Relaxed structures: I41/amd YSi2(001) on Pm-3m FeCo(110)

3 cells of YSi2(001) on 4 of FeCo(110), with [1-10] along [001]; the film is strained by +1.2% and −4.6% in the plane and +2.5% along its normal. The learned potential PET-MAD placed the film on the substrate, for up to three pairs of terminations. DFT then relaxed up to 6 Å on each side of the interface, with the rest of the substrate held and the rest of the film rigid, and the same atoms of each slab alone.

The strained slab of I41/amd YSi2(001) alone (24 Si and 12 Y atoms), relaxed in r2SCAN+rVV10:
36
Lattice="-5.6559 0 0 -2.8279 -7.9986 0 0 0 26.88" pbc="T T F"
Si -4.665 -7.32 6.852
Si -1.837 -4.654 6.852
Si -4.665 -1.987 6.852
Y -7.493 -7.32 8.025
Y -4.665 -4.654 8.025
Y -1.837 -1.988 8.025
Si -4.664 -7.32 9.145
Si -1.836 -4.653 9.145
Si -4.664 -1.987 9.145
Si -6.079 -5.987 10.422
Si -3.251 -3.321 10.422
Si -0.423 -0.655 10.422
Y -3.251 -5.987 11.651
Y -6.079 -3.321 11.651
Y -3.251 -0.655 11.651
Si -6.08 -5.987 12.783
Si -3.252 -3.321 12.783
Si -0.424 -0.654 12.783
Si -7.491 -7.321 14.089
Si -4.663 -4.655 14.089
Si -1.835 -1.989 14.089
Y -4.664 -7.323 15.22
Y -1.836 -4.656 15.22
Y -4.664 -1.99 15.22
Si -7.492 -7.323 16.426
Si -4.664 -4.657 16.426
Si -1.836 -1.991 16.426
Si -3.242 -5.983 17.71
Si -6.07 -3.317 17.71
Si -3.242 -0.651 17.71
Y -6.075 -5.984 18.888
Y -3.247 -3.318 18.888
Y -0.419 -0.652 18.888
Si -3.251 -5.984 20.014
Si -6.079 -3.318 20.014
Si -3.251 -0.652 20.014
